Relaxed structures from a DFT study of an O vacancy near the interface of SiO2 on Si0.5Ge0.5(001) strained to Si

They can include metastable forms and reference structures, such as a clean host or a free molecule. Learned potentials proposed many of the starting structures, and made any amorphous part.

A periodic cell (Ge44H6O68Si89, charge -1, net moment 1 μB), relaxed in r2SCAN:
207
Lattice="10.8886 0 0 0 10.8886 0 0.5626 0.159 30.5215" pbc="T T T"
O 2.77 8.062 0.011
O 8.393 2.664 0.221
Si 1.585 6.933 0.42
Si 3.844 9.22 0.549
Si 4.404 4.141 0.631
Si 1.319 1.221 0.706
Si 9.105 9.094 0.726
Si 7.288 1.553 0.769
Si 7.469 7.344 0.759
Si 9.45 3.772 0.871
Si 2.751 5.353 1.823
Ge 0.099 8.143 1.876
Ge 5.556 8.194 1.905
Si 8.268 5.467 1.985
Si 2.787 10.805 1.96
Ge 5.71 2.785 2.052
Si 8.258 10.802 2.106
Ge 0.081 2.576 2.186
Ge 4.197 1.333 3.322
Ge 4.16 6.72 3.276
Si 1.516 4.038 3.374
Ge 9.68 6.756 3.405
Si 1.463 9.47 3.368
Si 6.837 9.523 3.443
Si 7.004 4.134 3.479
Ge 9.594 1.217 3.57
Si 2.849 8.134 4.715
Si 2.872 2.719 4.756
Si 8.304 2.738 4.849
Ge 0.15 5.357 4.825
Ge 5.522 5.398 4.816
Si 8.272 8.169 4.753
Ge 0.131 10.731 4.893
Ge 5.511 10.861 4.851
Ge 1.533 1.328 6.189
Ge 6.944 1.36 6.233
Si 4.167 4.039 6.217
Si 9.648 4.033 6.247
Ge 1.549 6.777 6.195
Ge 6.956 6.794 6.198
Si 9.579 9.441 6.248
Si 4.128 9.47 6.194
Ge 0.147 2.703 7.636
Ge 5.565 2.744 7.639
Si 2.847 5.379 7.617
Si 8.279 5.374 7.594
Ge 11.014 8.136 7.617
Ge 5.559 8.186 7.609
Si 2.822 10.812 7.604
Si 8.269 10.828 7.619
Ge 4.16 1.323 8.997
Ge 9.613 1.318 9.042
Si 1.533 4.043 9.035
Si 6.971 4.065 9.038
Ge 9.624 6.736 9.013
Ge 4.182 6.775 9.035
Si 1.493 9.495 9.024
Si 6.934 9.517 9.034
Si 2.875 2.719 10.428
Si 8.293 2.731 10.448
Ge 5.591 5.389 10.449
Ge 11.019 5.351 10.431
Si 8.287 8.148 10.376
Si 2.84 8.184 10.426
Ge 5.539 10.859 10.427
Ge 11.009 10.812 10.454
Ge 1.55 1.328 11.835
Si 4.21 4.045 11.848
Ge 1.533 6.752 11.823
Ge 6.995 6.79 11.85
Si 4.151 9.545 11.835
Si 9.584 9.455 11.804
Ge 6.906 1.375 11.856
Si 9.647 4.041 11.865
Ge 11.062 2.711 13.242
Si 2.904 5.39 13.232
Ge 10.958 8.101 13.192
Ge 5.576 8.23 13.182
Si 8.211 10.779 13.16
Si 8.329 5.393 13.266
Si 2.855 10.863 13.305
Ge 5.553 2.774 13.357
Ge 9.597 1.229 14.485
Si 1.586 4.061 14.632
Ge 4.258 6.835 14.611
Si 1.455 9.426 14.55
Si 7.009 4.133 14.729
Ge 9.632 6.765 14.738
Si 6.902 9.523 14.664
Ge 4.159 1.376 14.811
Si 10.926 10.704 15.848
Si 8.365 2.643 15.946
Si 2.805 8.157 15.965
Ge 11.128 5.38 16.068
Ge 5.815 5.701 16.111
Si 8.261 8.221 16.065
Si 3.019 2.988 16.198
Ge 5.61 10.876 16.176
O 1.066 0.865 16.58
Si 10.069 3.606 17.215
Si 4.232 4.591 17.345
Si 7.314 1.158 17.416
Si 1.829 6.565 17.382
Si 3.984 9.58 17.373
Si 9.429 9.74 17.352
Si 0.794 2.006 17.695
O 2.291 2.649 17.691
Ge 6.954 7.169 17.774
O 3.067 5.62 17.911
O 8.409 10.918 17.914
H 3.067 10.527 18.07
O 5.02 3.96 18.63
H 9.641 3.996 18.572
O 6.823 2.004 18.732
O 1.113 7.191 18.71
O 9.993 8.948 18.683
Si 5.37 8.55 18.903
O 11.211 1.244 19.046
Si 6.33 3.402 19.384
O 7.553 4.475 19.441
Si 10.644 7.664 19.436
O 9.606 6.408 19.492
Si 8.02 6.028 19.672
O 5.973 9.851 19.744
O 4.833 7.521 20.083
Si 10.937 1.266 20.628
O 5.857 3.122 20.892
O 11.059 8.153 20.926
O 9.351 1.21 21.012
O 0.687 2.625 21.194
Si 5.675 10.426 21.232
O 0.72 10.799 21.228
O 4.671 0.8 21.281
O 7.768 6.32 21.273
O 3.271 2.975 21.544
Si 4.733 2.35 21.747
Si 4.624 7.689 21.684
O 1.619 4.995 21.897
Si 10.959 9.46 21.87
O 7.065 10.926 21.868
O 3.092 7.289 22.016
Si 8.623 0.284 22.138
Si 1.798 3.376 22.084
O 4.971 9.227 22.076
O 9.382 9.741 22.152
O 5.583 6.728 22.556
Si 7.067 6.114 22.726
Si 2.36 6.097 22.823
O 6.992 4.55 23.164
O 5.23 2.516 23.283
O 0.838 9.192 23.257
O 8.781 0.994 23.576
O 1.521 2.885 23.598
O 3.492 5.256 23.619
O 1.36 6.717 23.924
O 7.81 6.906 23.934
Si 6.208 3.498 24.125
H 1.94 3.324 24.344
Si 0.723 8.108 24.443
O 10.076 7.839 24.786
Si 8.162 1.262 25.038
O 7.219 2.574 24.978
O 5.327 4.348 25.185
Si 3.946 5.175 25.158
Si 8.678 7.234 25.264
O 7.308 10.835 25.494
O 1.469 8.667 25.742
O 4.144 6.65 25.769
O 2.734 4.374 25.879
O 9.403 1.59 26.022
O 8.921 5.878 26.129
O 7.999 8.366 26.211
O 5.494 8.888 26.241
H 2.888 10.643 26.441
Si 6.955 9.578 26.467
O 0.824 2.828 26.775
Si 4.613 7.693 26.916
Si 2.198 9.453 26.95
Si 10.223 2.324 27.206
Si 2.11 3.704 27.213
O 9.438 3.685 27.623
Si 9.125 5.284 27.631
O 3.295 8.396 27.557
O 3.231 2.711 27.808
O 5.477 4.142 27.935
O 5.465 6.835 28.004
O 1.096 9.913 28.047
O 6.981 10.168 27.977
O 5.414 1.429 28.236
O 1.796 4.893 28.266
O 10.349 6.111 28.348
O 10.398 1.188 28.355
O 7.716 5.469 28.4
Si 4.678 2.842 28.51
Si 6.12 5.478 28.624
Si 6.161 0.21 29.02
Si 11.035 10.754 29.063
Si 0.768 5.675 29.277
O 9.907 9.754 29.666
H 7.728 7.305 29.848
O 5.067 10.164 29.774
O 7.213 0.913 30.013
O 4.492 3.13 30.09
H 2.47 2.296 30.245
O 11.012 4.536 30.242
O 5.779 5.403 30.212
O 0.985 0.317 30.356

A periodic cell (Ge44H6O68Si89, charge -2), relaxed in r2SCAN:
207
Lattice="10.8886 0 0 0 10.8886 0 0.5626 0.159 30.5215" pbc="T T T"
O 2.769 8.068 0.005
O 8.394 2.667 0.219
Si 1.584 6.943 0.435
Si 4.399 4.144 0.645
Si 3.839 9.223 0.561
Si 1.32 1.23 0.72
Si 9.097 9.098 0.73
Si 7.288 1.561 0.779
Si 7.466 7.353 0.773
Si 9.447 3.774 0.882
Si 2.747 5.356 1.831
Ge 0.093 8.155 1.88
Ge 5.551 8.203 1.913
Si 8.264 5.468 1.987
Si 2.783 10.807 1.966
Ge 5.709 2.791 2.062
Si 8.254 10.802 2.109
Ge 0.077 2.58 2.196
Ge 4.192 1.337 3.33
Ge 4.154 6.726 3.286
Si 1.513 4.04 3.381
Ge 9.674 6.761 3.409
Si 1.462 9.473 3.375
Si 6.836 9.527 3.449
Si 7.006 4.139 3.486
Ge 9.585 1.22 3.579
Si 2.844 8.139 4.72
Si 2.868 2.725 4.759
Ge 0.144 5.357 4.829
Ge 5.523 5.4 4.822
Si 8.267 8.176 4.753
Si 8.299 2.746 4.854
Ge 0.128 10.731 4.897
Ge 5.508 10.86 4.857
Ge 1.532 1.33 6.194
Ge 6.944 1.362 6.238
Si 4.163 4.041 6.22
Ge 1.547 6.776 6.199
Ge 6.961 6.798 6.206
Si 4.123 9.47 6.2
Si 9.643 4.033 6.255
Si 9.573 9.441 6.251
Ge 0.143 2.707 7.64
Ge 5.56 2.747 7.639
Si 2.841 5.376 7.618
Si 8.274 5.372 7.595
Ge 11.01 8.14 7.616
Ge 5.556 8.189 7.611
Si 2.817 10.808 7.606
Si 8.263 10.825 7.617
Ge 4.154 1.323 8.999
Ge 9.604 1.318 9.043
Si 1.533 4.044 9.04
Si 6.97 4.065 9.039
Ge 9.617 6.738 9.014
Ge 4.174 6.776 9.037
Si 1.491 9.494 9.027
Si 6.934 9.518 9.037
Si 2.872 2.72 10.431
Si 8.288 2.734 10.448
Ge 5.588 5.386 10.447
Ge 11.018 5.351 10.432
Si 2.837 8.187 10.427
Si 8.283 8.151 10.377
Ge 5.537 10.856 10.425
Ge 11.004 10.808 10.455
Ge 1.55 1.323 11.833
Si 4.209 4.042 11.849
Ge 1.536 6.749 11.825
Ge 6.995 6.787 11.848
Si 4.145 9.546 11.831
Si 9.581 9.452 11.808
Ge 6.908 1.372 11.857
Si 9.643 4.041 11.864
Ge 11.063 2.714 13.235
Si 2.903 5.384 13.229
Ge 10.96 8.102 13.192
Ge 5.575 8.234 13.177
Si 8.211 10.775 13.162
Si 8.325 5.39 13.263
Si 2.852 10.858 13.302
Ge 5.552 2.774 13.357
Ge 9.598 1.229 14.483
Si 1.588 4.059 14.632
Ge 4.254 6.836 14.608
Si 1.455 9.426 14.553
Si 7.011 4.133 14.731
Ge 9.629 6.763 14.737
Si 6.901 9.523 14.666
Ge 4.153 1.376 14.812
Si 10.921 10.699 15.846
Si 8.367 2.643 15.943
Si 2.804 8.159 15.964
Ge 11.129 5.38 16.065
Ge 5.814 5.702 16.106
Si 8.26 8.222 16.063
Si 3.019 2.991 16.196
Ge 5.613 10.88 16.174
O 1.06 0.853 16.592
Si 10.07 3.606 17.211
Si 4.23 4.596 17.341
Si 9.425 9.739 17.349
Si 7.318 1.158 17.413
Si 1.831 6.565 17.38
Si 3.987 9.582 17.369
Si 0.794 2.006 17.693
O 2.292 2.645 17.693
Ge 6.955 7.164 17.771
O 3.069 5.623 17.922
O 8.41 10.918 17.926
H 3.078 10.522 18.085
O 5.019 3.966 18.632
H 9.644 3.993 18.571
O 6.825 2.005 18.733
O 1.111 7.19 18.711
O 9.988 8.95 18.689
Si 5.372 8.546 18.895
O 11.221 1.254 19.057
Si 6.329 3.402 19.38
Si 10.642 7.664 19.433
O 7.553 4.474 19.459
O 9.605 6.407 19.502
Si 8.017 6.031 19.673
O 5.974 9.843 19.75
O 4.826 7.522 20.081
Si 10.934 1.265 20.633
O 5.851 3.118 20.89
O 11.059 8.151 20.927
O 9.347 1.204 21.015
O 0.676 2.621 21.221
Si 5.673 10.419 21.233
O 0.717 10.799 21.237
O 4.669 0.794 21.287
O 7.771 6.325 21.281
O 3.265 2.965 21.549
Si 4.731 2.346 21.746
Si 4.619 7.686 21.678
O 1.618 4.99 21.906
Si 10.957 9.456 21.872
O 7.062 10.919 21.876
O 3.087 7.287 22.018
Si 8.62 0.278 22.14
Si 1.796 3.371 22.096
O 4.967 9.222 22.081
O 9.381 9.736 22.158
O 5.573 6.719 22.55
Si 7.061 6.114 22.726
Si 2.359 6.095 22.827
O 6.99 4.549 23.164
O 5.228 2.515 23.282
O 0.837 9.188 23.26
O 8.779 0.992 23.576
O 1.532 2.886 23.615
O 3.492 5.255 23.623
O 1.36 6.715 23.929
O 7.784 6.908 23.946
Si 6.206 3.497 24.124
H 1.942 3.336 24.36
Si 0.713 8.103 24.445
O 10.063 7.828 24.764
Si 8.163 1.264 25.04
O 7.218 2.575 24.975
O 5.325 4.346 25.186
Si 3.947 5.176 25.163
Si 8.667 7.234 25.267
O 7.308 10.838 25.497
O 4.15 6.653 25.766
O 1.441 8.658 25.755
O 2.732 4.381 25.885
O 9.406 1.596 26.017
O 8.914 5.882 26.132
O 8.005 8.376 26.215
O 5.498 8.889 26.244
H 2.877 10.633 26.417
Si 6.956 9.585 26.476
O 0.822 2.838 26.776
Si 4.614 7.695 26.919
Si 2.189 9.452 26.95
Si 10.221 2.329 27.208
Si 2.107 3.713 27.224
O 3.292 8.398 27.548
O 9.43 3.687 27.618
Si 9.121 5.287 27.637
O 3.228 2.717 27.811
O 5.472 4.146 27.936
O 5.463 6.836 28.004
O 6.978 10.177 27.981
O 1.102 9.927 28.05
O 5.406 1.431 28.238
O 10.396 1.19 28.349
O 1.79 4.902 28.27
O 10.346 6.113 28.346
O 7.71 5.47 28.401
Si 4.674 2.846 28.519
Si 6.115 5.479 28.633
Si 6.156 0.217 29.032
Si 11.034 10.761 29.072
Si 0.763 5.682 29.291
O 9.908 9.758 29.665
O 5.065 10.166 29.78
H 7.716 7.307 29.863
O 7.209 0.93 30.013
O 4.492 3.134 30.095
O 11.002 4.537 30.241
O 5.771 5.406 30.217
H 2.47 2.304 30.258
O 0.981 0.336 30.357

A periodic cell (Ge44H6O68Si89, charge -2), relaxed in r2SCAN:
207
Lattice="10.8886 0 0 0 10.8886 0 0.5626 0.159 30.5215" pbc="T T T"
Si 9.127 8.909 0.339
O 8.399 2.621 0.388
O 3.096 8.161 0.474
Si 1.364 1.028 0.658
Si 7.473 7.26 0.721
Si 7.285 1.491 0.787
Si 9.481 3.793 0.8
Si 4.264 4.281 0.784
Si 4.121 9.388 0.818
Si 1.763 7.55 1.314
Ge 0.296 2.673 2.015
Si 8.483 5.546 2.034
Si 8.432 10.627 1.976
Ge 5.715 2.811 2.063
Ge 5.76 8.195 2.055
Si 2.821 10.786 2.136
Si 2.808 5.536 2.164
Ge 10.028 7 3.256
Si 1.604 9.109 3.264
Ge 9.793 1.175 3.357
Ge 4.243 1.37 3.389
Si 7.161 4.118 3.432
Si 1.581 4.042 3.494
Ge 4.406 6.726 3.477
Si 7.079 9.49 3.522
Ge 0.236 10.566 4.708
Si 8.469 2.652 4.756
Ge 0.138 5.393 4.817
Si 3.012 8.088 4.839
Si 8.451 8.066 4.793
Ge 5.63 10.842 4.823
Si 2.936 2.701 4.855
Ge 5.733 5.321 4.895
Ge 1.588 1.189 6.135
Ge 7.074 1.333 6.193
Si 9.738 3.984 6.227
Ge 1.634 6.703 6.217
Si 9.702 9.414 6.238
Si 4.273 9.472 6.241
Si 4.283 4.02 6.264
Ge 7.099 6.761 6.256
Ge 0.226 2.612 7.597
Ge 5.692 2.697 7.642
Si 8.391 5.317 7.632
Ge 0.242 8.11 7.625
Ge 5.663 8.136 7.642
Si 2.915 10.785 7.626
Si 8.377 10.799 7.613
Si 2.939 5.347 7.664
Ge 4.255 1.305 9.003
Si 1.604 3.971 9.022
Ge 9.731 6.709 9.021
Si 7.03 9.487 9.041
Ge 9.691 1.291 9.058
Si 7.051 4.036 9.07
Ge 4.257 6.762 9.071
Si 1.583 9.464 9.051
Si 2.953 2.683 10.443
Ge 0.212 5.304 10.434
Si 8.368 8.108 10.391
Ge 5.615 10.826 10.437
Si 8.367 2.698 10.479
Ge 5.656 5.366 10.473
Si 2.908 8.155 10.472
Ge 0.193 10.783 10.471
Ge 1.582 6.718 11.848
Si 9.648 9.43 11.816
Ge 1.611 1.306 11.852
Ge 6.961 1.351 11.875
Si 4.265 4.03 11.868
Si 9.712 4.026 11.888
Ge 7.055 6.771 11.87
Si 4.221 9.528 11.863
Ge 10.992 8.062 13.216
Ge 5.628 8.201 13.21
Si 8.267 10.756 13.176
Ge 11.118 2.686 13.266
Si 2.951 5.365 13.266
Si 8.383 5.376 13.297
Si 2.905 10.844 13.33
Ge 5.604 2.756 13.371
Ge 9.638 1.216 14.506
Ge 4.29 6.819 14.636
Si 1.478 9.408 14.56
Si 1.619 4.044 14.669
Si 6.948 9.507 14.678
Ge 4.2 1.376 14.824
Si 7.046 4.121 14.753
Ge 9.658 6.75 14.785
Si 10.95 10.685 15.873
Si 8.402 2.629 15.97
Si 2.811 8.133 15.98
Ge 11.153 5.359 16.11
Ge 5.831 5.683 16.142
Si 8.263 8.199 16.113
Si 3.045 2.966 16.234
Ge 5.653 10.875 16.172
O 1.081 0.836 16.628
Si 10.097 3.583 17.26
Si 3.981 9.612 17.321
Si 7.339 1.152 17.437
Si 4.243 4.578 17.377
Si 1.836 6.557 17.433
Si 9.443 9.723 17.376
Si 0.82 1.978 17.746
O 2.319 2.618 17.726
Ge 6.91 7.184 17.819
O 3.078 5.608 17.941
O 8.431 10.91 17.938
H 3.067 10.573 18
H 9.648 3.979 18.609
O 6.837 2.004 18.744
O 5.024 3.953 18.668
O 10.014 8.945 18.709
O 1.108 7.168 18.765
Si 5.277 8.582 18.897
O 0.365 1.22 19.103
Si 6.335 3.39 19.417
O 7.549 4.476 19.475
O 9.578 6.41 19.516
Si 10.632 7.656 19.481
Si 7.988 6.041 19.69
O 5.862 9.875 19.755
O 4.587 7.599 20.026
Si 10.914 1.25 20.677
O 5.859 3.086 20.917
O 9.31 1.198 20.985
O 11.005 8.149 20.978
O 0.654 2.607 21.259
O 7.69 6.376 21.266
Si 5.576 10.436 21.255
O 0.666 10.782 21.309
O 4.59 0.824 21.356
O 3.24 3.04 21.514
Si 4.434 7.711 21.639
Si 4.685 2.389 21.779
O 6.989 10.925 21.839
Si 10.869 9.449 21.934
O 1.531 4.992 21.975
O 2.918 7.326 22.048
Si 8.543 0.3 22.114
Si 1.774 3.379 22.128
O 4.863 9.221 22.072
O 9.287 9.749 22.149
O 5.391 6.66 22.384
Si 6.902 6.196 22.682
Si 2.238 6.122 22.899
O 6.902 4.657 23.195
O 5.142 2.621 23.314
O 0.667 9.173 23.358
O 8.672 1.06 23.523
O 1.583 2.834 23.632
O 3.394 5.326 23.699
O 7.488 7.156 23.844
O 1.218 6.718 23.99
Si 6.121 3.604 24.165
H 1.94 3.295 24.399
Si 0.494 8.063 24.524
O 9.841 7.714 24.737
Si 8.036 1.301 24.989
O 7.157 2.663 24.962
O 5.243 4.445 25.237
Si 8.363 7.324 25.207
Si 3.828 5.231 25.252
O 7.097 10.904 25.353
O 2.64 4.375 25.937
O 3.958 6.718 25.854
O 1.111 8.611 25.887
O 9.286 1.506 25.99
O 8.356 5.888 25.955
H 2.61 10.631 26.114
O 7.829 8.517 26.176
O 5.318 8.954 26.237
Si 6.747 9.714 26.417
O 0.515 3.086 26.708
Si 1.945 9.579 26.894
Si 4.389 7.825 26.968
Si 9.976 2.428 27.143
Si 1.808 3.9 27.257
O 8.954 3.66 27.383
Si 8.631 5.245 27.429
O 3.098 8.613 27.542
O 0.942 10.308 27.925
O 6.729 10.455 27.852
O 2.775 2.863 28.042
O 4.941 4.301 28.043
O 1.444 5.209 28.13
O 9.851 6.073 28.072
O 5.171 6.993 28.119
O 7.283 5.419 28.277
O 10.237 1.455 28.399
O 5.057 1.603 28.471
Si 4.24 2.987 28.722
Si 5.743 5.576 28.679
Si 10.819 10.957 29.026
Si 6.031 0.414 29.052
Si 11.104 5.776 29.108
O 9.565 10.013 29.448
O 7.19 1.133 29.9
O 10.685 4.393 29.886
H 7.569 7.068 29.887
O 5.189 10.25 29.938
H 2.757 1.578 30.045
Ge 0.745 7.848 30.136
O 4.112 3.348 30.296
O 5.59 5.494 30.287
O 0.706 0.371 30.42

A periodic cell (Ge44H6O68Si89, charge +2), relaxed in HSE06:
207
Lattice="10.8886 0 0 0 10.8886 0 0.5626 0.159 30.5215" pbc="T T T"
O 8.398 2.633 0.285
O 3.017 8.14 0.303
Si 4.464 4.064 0.629
Si 1.347 1.197 0.718
Si 9.157 9.065 0.728
Si 4.072 9.377 0.718
Si 7.311 1.487 0.772
Si 7.544 7.29 0.77
Si 9.441 3.745 0.907
Si 2.008 7.154 1.097
Si 2.93 5.248 1.993
Si 8.336 5.47 2.048
Ge 0.133 8.222 2.019
Ge 5.719 8.221 1.995
Si 2.851 10.883 2.043
Ge 5.768 2.742 2.073
Si 8.324 10.777 2.123
Ge 0.156 2.61 2.183
Ge 4.245 1.383 3.41
Ge 4.274 6.79 3.367
Si 1.545 4.034 3.474
Si 7.035 4.135 3.503
Ge 9.734 6.753 3.484
Si 6.949 9.542 3.538
Si 1.542 9.559 3.475
Ge 9.643 1.255 3.565
Si 2.9 8.17 4.791
Si 8.35 8.178 4.845
Si 2.919 2.739 4.852
Si 8.344 2.746 4.876
Ge 0.203 5.379 4.908
Ge 5.593 5.405 4.889
Ge 5.569 10.883 4.9
Ge 0.161 10.806 4.955
Ge 1.573 1.361 6.269
Ge 6.993 1.382 6.279
Si 9.682 4.041 6.288
Si 4.212 4.072 6.286
Ge 1.601 6.805 6.258
Ge 7.007 6.816 6.264
Si 4.19 9.502 6.253
Si 9.646 9.474 6.312
Si 8.327 5.387 7.648
Ge 0.18 2.726 7.699
Ge 5.615 2.761 7.688
Si 2.896 5.413 7.685
Ge 0.18 8.161 7.678
Ge 5.602 8.202 7.668
Si 2.867 10.833 7.66
Si 8.318 10.854 7.673
Ge 4.2 1.35 9.04
Ge 9.653 1.337 9.098
Si 1.567 4.073 9.082
Si 7.008 4.087 9.088
Ge 4.228 6.803 9.095
Ge 9.669 6.757 9.054
Si 1.538 9.519 9.079
Si 6.973 9.544 9.078
Si 8.319 8.163 10.412
Si 2.906 2.739 10.466
Si 8.323 2.748 10.496
Ge 5.627 5.411 10.496
Ge 11.051 5.375 10.475
Si 2.874 8.202 10.48
Ge 11.049 10.835 10.501
Ge 5.574 10.886 10.468
Si 9.614 9.474 11.83
Ge 1.581 1.354 11.873
Ge 6.927 1.403 11.895
Si 4.236 4.068 11.881
Si 9.677 4.062 11.9
Ge 1.555 6.775 11.867
Ge 7.027 6.813 11.886
Si 4.184 9.571 11.873
Ge 10.971 8.114 13.226
Ge 5.598 8.242 13.207
Si 8.236 10.798 13.176
Ge 11.085 2.726 13.275
Si 2.924 5.406 13.266
Si 8.357 5.412 13.296
Si 2.882 10.885 13.337
Ge 5.57 2.794 13.387
Ge 9.617 1.245 14.503
Ge 4.273 6.852 14.629
Si 1.475 9.443 14.566
Si 1.603 4.073 14.662
Si 7.03 4.15 14.745
Si 6.927 9.54 14.667
Ge 4.179 1.397 14.834
Ge 9.65 6.776 14.77
Si 10.943 10.717 15.861
Si 8.387 2.66 15.955
Si 2.819 8.171 15.978
Ge 11.143 5.388 16.09
Ge 5.817 5.708 16.113
Si 8.265 8.236 16.073
Si 3.017 2.987 16.232
Ge 5.635 10.888 16.168
O 1.082 0.874 16.585
Si 10.088 3.61 17.232
Si 7.333 1.165 17.405
Si 4.232 4.596 17.354
Si 1.843 6.581 17.398
Si 3.993 9.623 17.355
Si 9.441 9.748 17.356
Si 0.799 1.997 17.715
O 2.293 2.643 17.715
Ge 6.932 7.192 17.755
O 3.077 5.633 17.907
O 8.423 10.928 17.896
H 3.078 10.582 18.03
O 5.027 3.968 18.625
H 9.654 4.004 18.582
O 6.823 2.008 18.704
O 1.122 7.208 18.714
O 10.005 8.953 18.675
Si 5.342 8.579 18.892
O 11.187 1.21 19.04
Si 6.34 3.4 19.36
O 7.559 4.474 19.397
O 9.605 6.411 19.443
Si 10.643 7.665 19.426
Si 8.022 6.029 19.59
O 5.958 9.847 19.762
O 4.714 7.562 20.025
Si 10.903 1.239 20.621
O 5.869 3.099 20.864
O 11.034 8.14 20.926
O 9.321 1.182 21.024
O 0.641 2.615 21.157
O 7.718 6.364 21.166
Si 5.644 10.409 21.25
O 0.689 10.785 21.246
O 4.656 0.793 21.307
O 3.252 2.981 21.435
Si 4.534 7.688 21.626
Si 4.707 2.36 21.692
O 1.585 4.969 21.879
Si 10.928 9.441 21.869
O 7.032 10.894 21.908
Si 1.784 3.348 22.007
O 3.016 7.285 22.005
Si 8.595 0.247 22.134
O 4.924 9.202 22.07
O 9.353 9.711 22.155
O 5.488 6.664 22.43
Si 6.998 6.141 22.586
Si 2.307 6.076 22.799
O 7.011 4.596 23.093
O 5.155 2.609 23.238
O 0.773 9.161 23.278
O 1.567 2.817 23.52
O 8.762 0.939 23.596
O 3.442 5.251 23.613
O 7.695 7.043 23.75
O 1.313 6.675 23.922
Si 6.19 3.559 24.03
H 2.145 3.166 24.2
Si 0.66 8.054 24.431
O 10.018 7.731 24.778
O 7.167 2.595 24.886
Si 8.024 1.24 24.977
O 5.384 4.441 25.13
Si 3.936 5.13 25.123
Si 8.536 7.274 25.084
O 7.147 10.84 25.444
O 2.834 4.135 25.81
O 3.998 6.569 25.839
O 1.35 8.597 25.776
O 8.597 5.805 25.866
O 9.175 1.59 26.094
O 7.912 8.371 26.106
O 5.406 8.834 26.224
H 2.829 10.576 26.335
Si 6.849 9.564 26.402
O 0.816 2.517 26.521
Si 4.514 7.66 26.908
Si 2.14 9.417 26.91
Si 2.072 3.426 27.01
Si 10.246 2.143 27.103
Si 8.794 5.289 27.342
O 9.741 3.762 27.629
O 3.228 8.386 27.572
O 3.076 2.526 27.879
O 5.125 4.142 27.9
O 6.923 10.156 27.916
O 1.425 4.6 27.953
O 5.387 6.823 28.007
O 1.104 9.941 28.044
O 10.001 6.062 28.124
O 7.473 5.163 28.186
O 5.4 1.442 28.256
O 10.406 1.171 28.368
Si 4.534 2.769 28.539
Si 10.866 4.772 28.572
Si 5.905 5.402 28.554
Si 6.203 0.232 28.994
Si 11.061 10.729 29.087
O 9.937 9.721 29.68
O 7.303 0.931 29.94
H 7.784 7.18 29.87
O 5.166 10.23 29.862
O 4.436 3.082 30.124
O 10.833 4.475 30.107
H 2.468 2.238 30.221
O 5.755 5.33 30.165
O 0.971 0.302 30.399
